Relaxed crystal structures

CaIrO3 (Pnma), relaxed in r2SCAN:
{"group": "Pnma", "cell": {"a": 5.632, "b": 7.657, "c": 5.296}, "sites": [["Ca", "4c", 0.0653, 0.25, 0.4798], ["Ir", "4a", 0, 0, 0], ["O", "4c", 0.4593, 0.25, 0.6082], ["O", "8d", 0.1965, 0.5532, 0.69]]}

Ca3Ru2O7 (Cmc21), relaxed in r2SCAN:
{"group": "Cmc2_1", "cell": {"a": 19.454, "b": 5.374, "c": 5.548}, "sites": [["Ca", "4a", 0, 0.2338, 0], ["Ca", "8b", 0.1884, 0.2431, 0.1151], ["Ru", "8b", 0.0988, 0.2526, 0.5595], ["O", "4a", 0, 0.338, 0.5803], ["O", "8b", 0.0806, 0.0519, 0.2602], ["O", "8b", 0.1169, 0.4504, 0.8542], ["O", "8b", 0.1987, 0.1794, 0.5382]]}

BaIrO3 (C2/m), relaxed in r2SCAN:
{"group": "C2/m", "cell": {"a": 10.096, "b": 5.751, "c": 14.898, "beta": 103.36}, "sites": [["Ba", "4i", 0.1342, 0, 0.4265], ["Ba", "4i", 0.2709, 0, 0.7482], ["Ba", "4i", 0.3523, 0, 0.0763], ["Ir", "2a", 0, 0, 0], ["Ir", "2d", 0, 0.5, 0.5], ["Ir", "4i", 0.036, 0, 0.1742], ["Ir", "4i", 0.422, 0, 0.3257], ["O", "4i", 0.1428, 0, 0.9242], ["O", "4i", 0.2139, 0, 0.2705], ["O", "4i", 0.3856, 0, 0.5962], ["O", "8j", 0.0476, 0.2512, 0.762], ["O", "8j", 0.1024, 0.2313, 0.0938], ["O", "8j", 0.1141, 0.2602, 0.5837]]}

Ca4IrO6 (R-3c), relaxed in r2SCAN:
{"group": "R-3c", "cell": {"a": 9.328, "c": 11.144}, "sites": [["Ca", "6a", 0, 0, 0.25], ["Ca", "18e", 0.3615, 0, 0.25], ["Ir", "6b", 0, 0, 0], ["O", "36f", 0.0321, 0.1918, 0.3959]]}

Ca4IrO6 (R-3c), relaxed in HSE06:
{"group": "R-3c", "cell": {"a": 9.346, "c": 11.133}, "sites": [["Ca", "6a", 0, 0, 0.25], ["Ca", "18e", 0.3601, 0, 0.25], ["Ir", "6b", 0, 0, 0], ["O", "36f", 0.033, 0.1908, 0.3964]]}

CaFe2O4 (Pnma), relaxed in r2SCAN:
{"group": "Pnma", "cell": {"a": 9.21, "b": 3.009, "c": 10.675}, "sites": [["Ca", "4c", 0.2439, 0.25, 0.1525], ["Fe", "4c", 0.0674, 0.25, 0.3868], ["Fe", "4c", 0.0828, 0.25, 0.8935], ["O", "4c", 0.082, 0.25, 0.5718], ["O", "4c", 0.2917, 0.25, 0.8362], ["O", "4c", 0.3822, 0.25, 0.5236], ["O", "4c", 0.4765, 0.25, 0.2815]]}

CaCr2O4 (Pnma), relaxed in r2SCAN:
{"group": "Pnma", "cell": {"a": 9.085, "b": 2.958, "c": 10.626}, "sites": [["Ca", "4c", 0.2404, 0.25, 0.1595], ["Cr", "4c", 0.0596, 0.25, 0.3872], ["Cr", "4c", 0.0836, 0.25, 0.8991], ["O", "4c", 0.0828, 0.25, 0.5729], ["O", "4c", 0.2976, 0.25, 0.8395], ["O", "4c", 0.3834, 0.25, 0.5251], ["O", "4c", 0.4727, 0.25, 0.2851]]}

Ca2RuO4 (P21/c), relaxed in r2SCAN:
{"group": "P2_1/c", "cell": {"a": 6.587, "b": 5.392, "c": 5.359, "beta": 112.57}, "sites": [["Ca", "4e", 0.3018, 0.0145, 0.6794], ["Ru", "2a", 0, 0, 0], ["O", "4e", 0.04, 0.6962, 0.8229], ["O", "4e", 0.3313, 0.0541, 0.1442]]}

Na2IrO3 (C2/m), relaxed in r2SCAN:
{"group": "C2/m", "cell": {"a": 5.471, "b": 9.458, "c": 5.545, "beta": 109.6}, "sites": [["Na", "2a", 0, 0, 0], ["Na", "2d", 0, 0.5, 0.5], ["Na", "4g", 0, 0.3404, 0], ["Ir", "4h", 0, 0.167, 0.5], ["O", "4i", 0.2025, 0, 0.707], ["O", "8j", 0.2456, 0.1848, 0.2948]]}

SrIrO3 (C2/c), relaxed in r2SCAN:
{"group": "C2/c", "cell": {"a": 5.612, "b": 9.569, "c": 14.219, "beta": 93.4}, "sites": [["Sr", "4e", 0, 0.0079, 0.25], ["Sr", "8f", 0.0156, 0.3337, 0.6003], ["Ir", "4a", 0, 0, 0], ["Ir", "8f", 0.021, 0.336, 0.1538], ["O", "4e", 0, 0.4953, 0.25], ["O", "8f", 0.0773, 0.1491, 0.094], ["O", "8f", 0.1738, 0.0939, 0.8999], ["O", "8f", 0.1972, 0.403, 0.455], ["O", "8f", 0.231, 0.2644, 0.2646]]}

Ca2RhIrO6 (C2/m), relaxed in r2SCAN:
{"group": "C2/m", "cell": {"a": 9.786, "b": 3.139, "c": 7.299, "beta": 90.09}, "sites": [["Ca", "4i", 0.2491, 0, 0.2427], ["Rh", "2a", 0, 0, 0], ["Ir", "2c", 0, 0, 0.5], ["O", "4i", 0.0772, 0, 0.7465], ["O", "4i", 0.3728, 0, 0.9492], ["O", "4i", 0.375, 0, 0.5526]]}

CaRhO3 (Pnma), relaxed in r2SCAN:
{"group": "Pnma", "cell": {"a": 5.58, "b": 7.618, "c": 5.296}, "sites": [["Ca", "4c", 0.0648, 0.25, 0.4816], ["Rh", "4a", 0, 0, 0], ["O", "4c", 0.465, 0.25, 0.6035], ["O", "8d", 0.1973, 0.5518, 0.6918]]}

CaFeO3 (Pnma), relaxed in r2SCAN:
{"group": "Pnma", "cell": {"a": 5.323, "b": 7.482, "c": 5.287}, "sites": [["Ca", "4c", 0.0361, 0.25, 0.4933], ["Fe", "4a", 0, 0, 0], ["O", "4c", 0.4895, 0.25, 0.564], ["O", "8d", 0.2153, 0.5335, 0.7152]]}
